Relaxed surfaces of NaBSiO4 (I-4)

Miller indices refer to the conventional cell with roughly a = 4.7 Å, c = 6.7 Å. A slab's termination, or an adsorbate's site, needn't be the most stable one. Unless it was free, the lattice is the bulk crystal's, which may come from another functional.

A (100) slab (5 B, 5 Na, 20 O and 5 Si atoms), relaxed in r2SCAN+rVV10:
35
Lattice="4.6825 0 0 0 6.7705 0 0 0 26.6701" pbc="T T F"
O 0.526 5.537 7.581
O 3.672 1.013 8.152
Na 0.09 3.507 8.254
Si 0.156 6.656 8.571
B 2.651 1.471 8.926
O 1.413 0.925 9.051
O 2.917 2.6 9.699
O 4.241 6.127 10.023
O 0.978 4.213 10.417
Si 2.278 3.426 10.976
B 4.651 5.127 10.982
Na 2.31 6.633 11.064
O 3.461 4.401 11.493
O 1.803 2.493 12.22
O 0.579 5.786 12.16
O 3.443 0.872 12.789
B 2.341 1.684 13.335
Na 0 3.527 13.335
Si 0 6.744 13.335
O 1.24 0.872 13.881
O 2.88 2.493 14.45
O 4.103 5.786 14.51
O 1.222 4.401 15.177
Na 2.373 6.633 15.606
Si 2.405 3.426 15.694
B 0.031 5.127 15.688
O 3.705 4.213 16.254
O 0.442 6.127 16.647
O 1.765 2.6 16.971
O 3.27 0.925 17.62
B 2.032 1.471 17.744
Si 4.527 6.656 18.099
Na 4.592 3.507 18.416
O 1.01 1.013 18.519
O 4.156 5.537 19.089

A (112) slab (5 B, 5 Na, 20 O and 5 Si atoms), relaxed in r2SCAN+rVV10 with the first 14 atoms held:
35
Lattice="4.7353 0 0 0 6.6221 0 0 0 26.7845" pbc="T T F"
O 2.233 2.042 12.144
O 4.587 6.133 12.273
O 4.046 3.8 12.827
O 1.549 4.58 12.843
Na 2.525 0 13.113
Si 2.525 3.311 13.113
B 0.157 4.967 13.113
O 4.653 5.353 14.511
O 2.272 2.822 14.64
O 1.731 0.489 15.194
O 3.97 1.269 15.21
Si 0.21 0 15.48
B 2.577 1.656 15.48
Na 0.21 3.311 15.48
O 2.035 1.954 7.457
O 3.83 3.879 8.081
Na 2.474 6.598 8.141
O 1.362 4.561 8.24
Si 2.339 3.183 8.333
B 0.055 4.64 8.626
O 4.443 5.48 9.687
O 2.208 2.878 9.961
O 1.651 0.49 10.442
O 3.894 1.309 10.511
Si 0.127 0.045 10.75
B 2.489 1.686 10.733
Na 0.185 3.274 10.87
O 2.335 2.096 16.844
O 0.035 6.085 17.038
B 0.385 4.819 17.523
O 4.192 3.836 17.599
O 1.713 4.591 17.749
Si 2.685 3.213 18.005
Na 2.156 0.468 18.592
O 2.579 2.523 19.38

A (100) slab (8 B, 8 Na, 32 O and 8 Si atoms), relaxed in r2SCAN+rVV10 with the first 18 atoms held:
56
Lattice="4.6825 0 0 0 6.7705 0 0 0 33.6939" pbc="T T F"
O 1.243 0.887 13.887
O 2.893 2.498 14.434
O 4.131 5.884 14.578
O 1.099 4.272 15.125
Na 2.341 0 15.676
Si 2.341 3.385 15.676
B 0 5.078 15.676
O 3.584 4.272 16.228
O 0.552 5.884 16.775
O 1.79 2.498 16.919
O 3.44 0.887 17.466
Si 0 0 18.018
B 2.341 1.693 18.018
Na 0 3.385 18.018
O 1.243 0.887 18.569
O 2.893 2.498 19.116
O 4.131 5.884 19.26
O 1.099 4.272 19.807
O 0.522 5.544 7.601
O 3.68 1.027 8.162
Na 0.084 3.513 8.26
Si 0.159 6.668 8.588
B 2.654 1.488 8.928
O 1.42 0.933 9.058
O 2.908 2.631 9.682
O 4.249 6.157 10.048
O 0.956 4.218 10.425
Si 2.265 3.437 10.97
B 4.64 5.14 10.997
Na 2.294 6.637 11.073
O 3.437 4.422 11.491
O 1.806 2.483 12.202
O 0.569 5.771 12.191
O 3.447 0.874 12.779
B 2.348 1.688 13.332
Na 4.66 3.472 13.278
Si 0.005 6.762 13.346
Si 2.337 3.377 20.348
Na 2.364 0.087 20.416
B 4.675 5.074 20.362
O 3.577 4.26 20.915
O 1.772 2.386 21.503
O 0.535 5.868 21.492
O 3.587 1.037 22.203
Na 0.047 3.252 22.621
Si 0.076 0.052 22.724
B 2.384 1.754 22.697
O 1.386 0.833 23.269
O 2.774 2.772 23.645
O 4.115 6.017 24.012
O 0.921 4.319 24.636
B 4.37 4.873 24.766
Si 2.182 3.283 25.105
Na 2.257 0.128 25.434
O 3.344 4.412 25.532
O 1.819 2.158 26.093
